Relaxed crystal structures

Cs3Fe2Cl9 (P-3m1), relaxed in r2SCAN+U:
{"group": "P-3m1", "cell": {"a": 7.191, "c": 8.967}, "sites": [["Cs", "1a", 0, 0, 0], ["Cs", "2d", "1/3", "2/3", 0.3396], ["Fe", "2d", "1/3", "2/3", 0.822], ["Cl", "3e", 0.5, 0, 0], ["Cl", "6i", 0.1767, 0.8233, 0.6885]]}

CsFeCl3F (Pmma), relaxed in r2SCAN+U:
{"group": "Pmma", "cell": {"a": 9.56, "b": 3.941, "c": 7.997}, "sites": [["Cs", "2e", 0.25, 0, 0.4405], ["Fe", "2b", 0, 0.5, 0], ["Cl", "2f", 0.25, 0.5, 0.0666], ["Cl", "4j", 0.0412, 0.5, 0.7131], ["F", "2a", 0, 0, 0]]}

K3Fe2Cl9 (C2), relaxed in r2SCAN+U:
{"group": "C2", "cell": {"a": 12.023, "b": 7.018, "c": 8.61, "beta": 90.74}, "sites": [["K", "2a", 0, 0, 0], ["K", "4c", 0.3348, 0.004, 0.6445], ["Fe", "4c", 0.3385, 0.0153, 0.1823], ["Cl", "2a", 0, 0.4579, 0], ["Cl", "4c", 0.2567, 0.1754, 0.9708], ["Cl", "4c", 0.1754, 1.0176, 0.3184], ["Cl", "4c", 0.4199, 0.265, 0.3055], ["Cl", "4c", 0.4145, 0.7765, 0.3298]]}

Cs3Fe3O2Cl8 (Imm2), relaxed in r2SCAN+U:
{"group": "Imm2", "cell": {"a": 13.034, "b": 7.523, "c": 12.074}, "sites": [["Cs", "2a", 0, 0, 0.652], ["Cs", "4c", 0.2002, 0, 0.2225], ["Fe", "2a", 0, 0, -0.0197], ["Fe", "4c", 0.2495, 0, 0.8873], ["O", "4c", 0.1132, 0, 0.8938], ["Cl", "4d", 0, 0.2345, 0.0949], ["Cl", "4c", 0.2829, 0, 0.7072], ["Cl", "8e", 0.3178, 0.2393, 0.9722]]}

FeOCl2 (P1), relaxed in r2SCAN+U:
{"group": "P1", "cell": {"a": 5.018, "b": 5.062, "c": 14.299, "alpha": 96.56, "beta": 87.57, "gamma": 97.66}, "sites": [["Fe", "1a", 0.2441, 0.2694, 0.0629], ["Fe", "1a", 0.7437, 0.7694, 0.0629], ["Fe", "1a", 0.2536, 0.7294, 0.9354], ["Fe", "1a", 0.7543, 0.2299, 0.9355], ["O", "1a", 0.001, 0.9913, 0.9731], ["O", "1a", 0.5009, 0.4913, 0.973], ["O", "1a", 0.4969, 0.0076, 0.0248], ["O", "1a", 0.9968, 0.5075, 0.0251], ["Cl", "1a", 0.9846, 0.0564, 0.1831], ["Cl", "1a", 0.4841, 0.5575, 0.183], ["Cl", "1a", 0.5142, 0.9413, 0.8146], ["Cl", "1a", 0.0133, 0.4418, 0.8153], ["Cl", "1a", 0.4903, 0.1311, 0.3819], ["Cl", "1a", 0.2087, 0.3581, 0.4339], ["Cl", "1a", 0.8056, 0.7069, 0.5408], ["Cl", "1a", 0.0967, 0.89, 0.625]]}

Cl (Cmce), no spin, relaxed in r2SCAN+U:
{"group": "Cmce", "cell": {"a": 6.538, "b": 4.132, "c": 8.275}, "sites": [["Cl", "8f", 0, 0.1193, 0.1059]]}

FeCl2F (C2), relaxed in r2SCAN+U:
{"group": "C2", "cell": {"a": 10.548, "b": 5.567, "c": 6.162, "beta": 124.5}, "sites": [["Fe", "4c", 0.7503, 0, 0.7207], ["F", "4c", 0.7106, 0.2616, 0.4732], ["Cl", "4c", 0.6514, 0.2279, 0.9215], ["Cl", "2a", 0, 0.1774, 0], ["Cl", "2b", 0, 0.3195, 0.5]]}
